Computed properties of K2SiF2Br2Cl2 (Fmmm)

This crystal was derived from Cs2GeF2Cl4 (I4/mmm; itself a constructed crystal) by replacing 50% of the Cl by Br in an ordered pattern, then replacing Ge by Si, then replacing Cs by K.

The geometry is from HSE06 (VASP, 520 eV cutoff) under symmetry constraints. Single-point runs followed with MS2 (VASP). Values from r2SCAN (VASP) and the machine-learned potential PET-MAD-S 1.6 follow a separate relaxation.

Computing times, on virtual CPUs of a shared Intel Xeon server
Method | k-points | One run
HSE06 (VASP) | 3×3×3 | 4.6 min on 8 CPUs
r2SCAN (VASP) | 5×5×5 | 4.1 min on 4 CPUs
MS2 (VASP) | 5×5×5 | 14 min on 2 CPUs
MVS (VASP) | 5×5×5 | 6.7 min on 2 CPUs
DD-RSH-CAM (VASP) | 3×3×3 | 2.1 min on 16 CPUs
HSE06+BSE (VASP) | 4×4×4 | 13 min on 16 CPUs
PET-MAD-S 1.6 | n/a | under 1 s on 1 CPU
One run is the wall time to compute the 9-atom cell from scratch, at fixed geometry with those k-points, plus any analysis of its bands, orbitals and charges, which differs between methods. One run of DD-RSH-CAM (VASP) leaves out the run for its permittivity. Semilocal runs correct the energies, forces and stresses of HSE06 (VASP) for a coarse k-mesh, and a single run's time leaves them out. The time of a method with +BSE in its name includes its semilocal bands and screening, but not the run whose gap it borrows.

The formation energy's elemental references include the Br2 molecule. The HSE06 k-mesh is coarse, which can put its gap about 0.05 eV off.

data_K2SiF2Br2Cl2
_symmetry_space_group_name_H-M 'Fmmm'
_symmetry_Int_Tables_number 69
_cell_length_a 9.04
_cell_length_b 9.957
_cell_length_c 10.309
_cell_angle_alpha 90
_cell_angle_beta 90
_cell_angle_gamma 90
loop_
_atom_site_label
_atom_site_fract_x
_atom_site_fract_y
_atom_site_fract_z
F1 0.1817 0 0
Br1 0 0.2447 0
Cl1 0 0 0.2168
Si1 0 0 0
K1 0.25 0.25 0.25

K has 4 Br at 3.43 and 4 Cl at 3.38 Å; Si has 2 Br at 2.44, 2 Cl at 2.23 and 2 F at 1.64 Å.

Property | HSE06 | r2SCAN | PET-MAD-S 1.6 | MS2
Band gap (eV) | 5.25 | 4.35 | n/a | 4.56
Formation energy (eV/atom) | −2.050 | −2.175 | −2.191 | n/a
Volume per atom (Å³) | 25.77 | 24.53 | 24.47 | n/a
Harmonic-mean electron mass (m_e) | n/a | 0.581 | n/a | n/a

In HSE06 the gap is direct; the valence edge is mainly Br p and Cl p. The hybrid DD-RSH-CAM in the program VASP disagrees on the band gap, giving 7.45 eV. Excitons were added by the Bethe-Salpeter equation (HSE06+BSE, in VASP), on PBEsol bands moved rigidly to the gap of HSE06. In tests, such excitons' binding energies lay up to 35% above those of published calculations. The ions are held still. In a polar crystal their screening weakens the real binding, at times severalfold if it is well under 1 eV. The equation's k-mesh and limited bands can put its refractive index 5% off, or 10% near the absorption edge. HSE06's gap is often 1 to 3 eV too narrow in a wide-gap crystal, and about 1 eV in a thin film, which puts the excitons too low by as much, and an index up to 15% too high. In HSE06+BSE, the lowest direct exciton's binding energy is 1.48 eV and the mean refractive index at 589 nm is 1.77. The binding energy counts from the smallest direct gap, and that exciton is dark or weak.

At 0 K, PBEsol in the program GPAW finds a vibration that is very soft or unstable.